Relaxed structures from a DFT study of Ti(N(CH3)2)2 adsorbed on Si-terminated TiSi(210) (axes b < c < a)

They can include metastable forms and reference structures, such as a clean host or a free molecule. Learned potentials proposed many of the starting structures, and made any amorphous part.

A slab (C4H12N2Si32Ti33), relaxed in rev-vdW-DF2 with the first 36 atoms held:
83
Lattice="10.9641 0 0 -4.5495 8.8918 0 0 0 25" pbc="T T F"
Si -0.157 1.901 6
Si 4.657 3.206 6
Si -2.432 6.347 6
Si 2.382 7.652 6
Ti 2.087 3.151 6.142
Ti 6.984 4.295 6.142
Ti -0.188 7.597 6.142
Ti 4.709 8.741 6.142
Ti 1.447 0.019 6.636
Ti 6.344 1.162 6.636
Ti -0.828 4.465 6.636
Ti 4.069 5.608 6.636
Si 3.774 1.107 6.778
Si 8.588 2.413 6.778
Si 1.499 5.553 6.778
Si 6.313 6.859 6.778
Si 8.401 0.67 8.426
Si 2.251 1.975 8.426
Si 6.126 5.116 8.426
Si -0.024 6.421 8.426
Ti -0.319 1.92 8.568
Ti 4.578 3.064 8.568
Ti -2.594 6.366 8.568
Ti 2.303 7.51 8.568
Ti 7.73 3.234 9.062
Ti 1.663 4.377 9.062
Ti 5.455 7.68 9.062
Ti -0.612 8.823 9.062
Si 6.182 1.181 9.204
Si -0.907 4.322 9.204
Si 3.907 5.627 9.204
Si -3.182 8.768 9.204
Si -0.155 0.744 10.852
Si 3.72 3.885 10.852
Si -2.43 5.19 10.852
Si 1.445 8.331 10.852
Ti 8.232 0.723 11.002
Ti 2.17 1.828 11.031
Ti 5.967 5.103 11.024
Ti -0.105 6.274 11.032
Ti 5.333 2.017 11.512
Ti -0.752 3.142 11.501
Ti 3.044 6.435 11.506
Ti -3.004 7.583 11.501
Si 1.509 4.348 11.615
Si 5.394 7.527 11.626
Si -0.756 8.81 11.604
Si 7.635 3.13 11.717
Si 3.837 8.376 13.202
Ti -0.279 0.627 13.373
Ti 3.569 3.951 13.356
Ti -2.479 5.115 13.363
Ti 1.288 8.403 13.36
Si 1.291 2.728 13.507
Si -0.956 7.192 13.497
Si 6.179 3.975 13.562
Ti 2.936 0.844 13.74
Ti 0.63 5.266 13.743
Ti 7.864 1.827 14.043
Ti 5.562 6.461 13.978
Si 5.174 1.9 14.164
Si -0.941 3.218 14.153
Si 2.894 6.343 14.221
Si -3.175 7.67 14.15
Ti 4.075 8.292 15.593
N 7.905 1.255 16.185
N 5.364 6.857 16.195
H 2.075 8.427 16.332
H 4.581 4.903 16.36
H 5.933 8.881 16.588
H 9.468 2.577 16.711
C 6.818 0.532 16.841
H 5.833 1.025 16.752
C 5.225 5.592 16.923
H -3.758 7.734 16.886
C 6.108 7.839 16.981
C 8.526 2.196 17.126
H 6.21 5.108 17.063
H 7.868 3.064 17.32
H 7.037 0.334 17.91
H 4.776 5.755 17.923
H 8.733 1.709 18.101
H 5.82 7.811 18.05

A slab (C4H12N2Si32Ti33, net moment 0.1 μB), relaxed in rev-vdW-DF2 with the first 36 atoms held:
83
Lattice="10.9641 0 0 -4.5495 8.8918 0 0 0 25" pbc="T T F"
Si -0.157 1.901 6
Si 4.657 3.206 6
Si -2.432 6.347 6
Si 2.382 7.652 6
Ti 2.087 3.151 6.142
Ti 6.984 4.295 6.142
Ti -0.188 7.597 6.142
Ti 4.709 8.741 6.142
Ti 1.447 0.019 6.636
Ti 6.344 1.162 6.636
Ti -0.828 4.465 6.636
Ti 4.069 5.608 6.636
Si 3.774 1.107 6.778
Si 8.588 2.413 6.778
Si 1.499 5.553 6.778
Si 6.313 6.859 6.778
Si 8.401 0.67 8.426
Si 2.251 1.975 8.426
Si 6.126 5.116 8.426
Si -0.024 6.421 8.426
Ti -0.319 1.92 8.568
Ti 4.578 3.064 8.568
Ti -2.594 6.366 8.568
Ti 2.303 7.51 8.568
Ti 7.73 3.234 9.062
Ti 1.663 4.377 9.062
Ti 5.455 7.68 9.062
Ti -0.612 8.823 9.062
Si 6.182 1.181 9.204
Si -0.907 4.322 9.204
Si 3.907 5.627 9.204
Si -3.182 8.768 9.204
Si -0.155 0.744 10.852
Si 3.72 3.885 10.852
Si -2.43 5.19 10.852
Si 1.445 8.331 10.852
Ti 8.239 0.694 11.043
Ti 2.169 1.828 11.038
Ti 5.954 5.146 11.022
Ti -0.116 6.278 11.021
Ti 5.324 1.994 11.53
Ti -0.748 3.147 11.514
Ti 3.055 6.47 11.452
Ti -3.006 7.582 11.528
Si 7.625 3.136 11.617
Si -0.753 8.796 11.636
Si 1.498 4.385 11.666
Si 5.377 7.564 11.684
Ti 3.593 3.936 13.283
Ti 1.325 8.442 13.346
Ti -0.163 0.63 13.363
Ti -2.461 5.062 13.359
Si 1.325 2.706 13.479
Si 6.184 3.947 13.458
Si -0.904 7.137 13.54
Si 3.951 8.447 13.501
Ti 2.968 0.829 13.789
Ti 7.86 1.941 13.773
Ti 5.554 6.329 14.029
Si 2.944 6.405 13.989
Ti 0.774 5.19 14.058
Si 5.243 1.899 14.238
Si -0.922 3.151 14.195
Si -3.159 7.614 14.215
Ti 3.432 4.708 15.698
N 5.131 5.835 16.135
N 1.421 4.865 16.16
H 6.188 3.994 16.345
H 2.3 2.94 16.441
H 0.847 6.877 16.443
H 4.176 7.713 16.439
H 0.579 2.966 16.716
C 1.481 3.59 16.864
C 6.062 4.955 16.868
H 7.064 5.418 16.946
C 4.883 7.042 16.948
C 0.815 5.918 16.984
H 5.824 7.598 17.118
H -0.241 5.686 17.213
H 1.667 3.721 17.947
H 5.7 4.76 17.9
H 1.353 6.046 17.945
H 4.468 6.777 17.942

A slab (C4H12N2Si32Ti33), relaxed in rev-vdW-DF2 with the first 36 atoms held:
83
Lattice="10.9641 0 0 -4.5495 8.8918 0 0 0 25" pbc="T T F"
Si -0.157 1.901 6
Si 4.657 3.206 6
Si -2.432 6.347 6
Si 2.382 7.652 6
Ti 2.087 3.151 6.142
Ti 6.984 4.295 6.142
Ti -0.188 7.597 6.142
Ti 4.709 8.741 6.142
Ti 1.447 0.019 6.636
Ti 6.344 1.162 6.636
Ti -0.828 4.465 6.636
Ti 4.069 5.608 6.636
Si 3.774 1.107 6.778
Si 8.588 2.413 6.778
Si 1.499 5.553 6.778
Si 6.313 6.859 6.778
Si 8.401 0.67 8.426
Si 2.251 1.975 8.426
Si 6.126 5.116 8.426
Si -0.024 6.421 8.426
Ti -0.319 1.92 8.568
Ti 4.578 3.064 8.568
Ti -2.594 6.366 8.568
Ti 2.303 7.51 8.568
Ti 7.73 3.234 9.062
Ti 1.663 4.377 9.062
Ti 5.455 7.68 9.062
Ti -0.612 8.823 9.062
Si 6.182 1.181 9.204
Si -0.907 4.322 9.204
Si 3.907 5.627 9.204
Si -3.182 8.768 9.204
Si -0.155 0.744 10.852
Si 3.72 3.885 10.852
Si -2.43 5.19 10.852
Si 1.445 8.331 10.852
Ti 8.234 0.687 11.033
Ti 2.148 1.855 11.026
Ti 5.96 5.133 11.032
Ti -0.075 6.252 10.995
Ti 5.327 2.018 11.498
Ti -0.724 3.141 11.503
Ti 3.045 6.438 11.51
Ti -3.026 7.596 11.502
Si 7.637 3.125 11.604
Si 5.346 7.571 11.619
Si -0.77 8.865 11.624
Si 1.525 4.36 11.721
Si -0.99 7.098 13.192
Ti -0.189 0.587 13.356
Ti 3.638 3.888 13.363
Ti -2.462 5.021 13.364
Ti 1.271 8.293 13.383
Si 6.211 3.907 13.503
Si 3.904 8.338 13.514
Si 1.355 2.691 13.573
Ti 7.889 1.885 13.735
Ti 5.588 6.323 13.747
Ti 3.008 0.745 13.994
Si 5.301 1.826 14.135
Ti 0.614 5.322 14.059
Si -0.916 3.101 14.15
Si 3.005 6.239 14.165
Si -3.165 7.525 14.215
Ti -0.847 7.457 15.565
N 3.147 0.454 16.243
N 0.175 5.768 16.186
H 1.022 0.252 16.374
H 1.263 7.588 16.446
H -1.241 4.239 16.573
H 5.186 0.921 16.688
C 1.855 0.721 16.911
H 1.665 1.811 16.959
C 1.092 6.614 16.97
C 4.176 1.101 17.082
H 4.03 2.198 17.113
C -0.429 4.768 17.084
H 2.108 6.188 17.051
H 0.321 4.02 17.404
H 1.862 0.34 17.952
H -0.834 5.242 18.001
H 0.707 6.805 17.992
H 4.123 0.725 18.124

A slab (C4H12N2Si32Ti33), relaxed in rev-vdW-DF2 with the first 36 atoms held:
83
Lattice="10.9641 0 0 -4.5495 8.8918 0 0 0 25" pbc="T T F"
Si -0.157 1.901 6
Si 4.657 3.206 6
Si -2.432 6.347 6
Si 2.382 7.652 6
Ti 2.087 3.151 6.142
Ti 6.984 4.295 6.142
Ti -0.188 7.597 6.142
Ti 4.709 8.741 6.142
Ti 1.447 0.019 6.636
Ti 6.344 1.162 6.636
Ti -0.828 4.465 6.636
Ti 4.069 5.608 6.636
Si 3.774 1.107 6.778
Si 8.588 2.413 6.778
Si 1.499 5.553 6.778
Si 6.313 6.859 6.778
Si 8.401 0.67 8.426
Si 2.251 1.975 8.426
Si 6.126 5.116 8.426
Si -0.024 6.421 8.426
Ti -0.319 1.92 8.568
Ti 4.578 3.064 8.568
Ti -2.594 6.366 8.568
Ti 2.303 7.51 8.568
Ti 7.73 3.234 9.062
Ti 1.663 4.377 9.062
Ti 5.455 7.68 9.062
Ti -0.612 8.823 9.062
Si 6.182 1.181 9.204
Si -0.907 4.322 9.204
Si 3.907 5.627 9.204
Si -3.182 8.768 9.204
Si -0.155 0.744 10.852
Si 3.72 3.885 10.852
Si -2.43 5.19 10.852
Si 1.445 8.331 10.852
Ti 8.234 0.726 10.996
Ti 2.168 1.829 11.035
Ti 5.968 5.101 11.024
Ti -0.104 6.275 11.033
Ti 5.332 2.017 11.505
Ti -0.754 3.146 11.506
Ti 3.045 6.436 11.503
Ti -3.004 7.582 11.498
Si 1.51 4.348 11.618
Si 5.395 7.526 11.623
Si -0.756 8.809 11.604
Si 7.635 3.13 11.719
Si 3.832 8.381 13.192
Ti -0.291 0.624 13.383
Ti 3.57 3.952 13.357
Ti -2.481 5.123 13.363
Ti 1.287 8.406 13.364
Si 1.288 2.732 13.515
Si -0.955 7.194 13.498
Si 6.179 3.968 13.569
Ti 2.934 0.845 13.738
Ti 0.64 5.274 13.748
Ti 5.569 6.444 13.992
Ti 7.882 1.828 14.053
Si -3.177 7.678 14.135
Si 5.18 1.891 14.151
Si -0.942 3.235 14.161
Si 2.905 6.37 14.215
Ti 4.215 8.289 15.562
N 7.993 1.215 16.183
N 5.415 6.725 16.238
H 10.105 1.021 16.439
H 3.998 5.128 16.366
H 5.924 0.971 16.571
H -3.972 8.098 16.692
C 4.864 5.528 16.909
C 9.218 1.458 16.964
H 9.475 2.53 17.039
H 5.631 4.732 16.967
C 6.831 1.314 17.082
H 7.341 6.412 17.117
C 6.542 7.175 17.082
H 6.668 2.36 17.405
H 4.551 5.763 17.946
H 6.976 0.706 17.998
H 9.147 1.038 17.987
H 6.202 7.353 18.123

A slab (C4H12N2Si32Ti33, net moment 0.7 μB), relaxed in rev-vdW-DF2 with the first 36 atoms held:
83
Lattice="10.9641 0 0 -4.5495 8.8918 0 0 0 25" pbc="T T F"
Si -0.157 1.901 6
Si 4.657 3.206 6
Si -2.432 6.347 6
Si 2.382 7.652 6
Ti 2.087 3.151 6.142
Ti 6.984 4.295 6.142
Ti -0.188 7.597 6.142
Ti 4.709 8.741 6.142
Ti 1.447 0.019 6.636
Ti 6.344 1.162 6.636
Ti -0.828 4.465 6.636
Ti 4.069 5.608 6.636
Si 3.774 1.107 6.778
Si 8.588 2.413 6.778
Si 1.499 5.553 6.778
Si 6.313 6.859 6.778
Si 8.401 0.67 8.426
Si 2.251 1.975 8.426
Si 6.126 5.116 8.426
Si -0.024 6.421 8.426
Ti -0.319 1.92 8.568
Ti 4.578 3.064 8.568
Ti -2.594 6.366 8.568
Ti 2.303 7.51 8.568
Ti 7.73 3.234 9.062
Ti 1.663 4.377 9.062
Ti 5.455 7.68 9.062
Ti -0.612 8.823 9.062
Si 6.182 1.181 9.204
Si -0.907 4.322 9.204
Si 3.907 5.627 9.204
Si -3.182 8.768 9.204
Si -0.155 0.744 10.852
Si 3.72 3.885 10.852
Si -2.43 5.19 10.852
Si 1.445 8.331 10.852
Ti 2.174 1.816 11.029
Ti 5.951 5.14 11.029
Ti -0.104 6.271 11.042
Ti 8.234 0.685 11.055
Ti 5.329 2.008 11.547
Ti -0.751 3.14 11.509
Ti 3.051 6.443 11.53
Ti -3.012 7.593 11.512
Si 7.635 3.132 11.617
Si 1.505 4.352 11.612
Si -0.745 8.799 11.634
Si 5.359 7.566 11.67
Ti 3.571 3.889 13.277
Ti -2.477 5.081 13.343
Ti -0.214 0.631 13.355
Si 6.171 3.94 13.446
Ti 1.32 8.387 13.38
Si 1.289 2.713 13.48
Si -0.943 7.174 13.523
Si 3.91 8.36 13.539
Ti 2.956 0.852 13.777
Ti 7.869 1.912 13.765
Ti 0.669 5.251 13.779
Ti 5.64 6.364 13.957
Si -0.935 3.183 14.206
Si 2.961 6.242 14.218
Si -3.16 7.669 14.186
Si 5.252 1.898 14.292
Ti 4.337 4.342 15.731
N 5.589 5.91 16.111
H 2.874 1.539 16.413
H 6.448 3.977 16.448
H 7.622 5.28 16.414
H 4.502 7.686 16.478
C 6.591 5.051 16.747
H 1.38 2.406 16.892
C 5.323 7.106 16.921
N 3.18 3.528 17.02
H 6.217 7.754 16.966
C 2.458 2.279 17.117
H 6.532 5.103 17.848
H 3.285 5.458 17.884
C 2.782 4.486 18.04
H 1.692 4.681 18.009
H 5.048 6.831 17.958
H 2.547 1.847 18.134
H 3.042 4.135 19.058
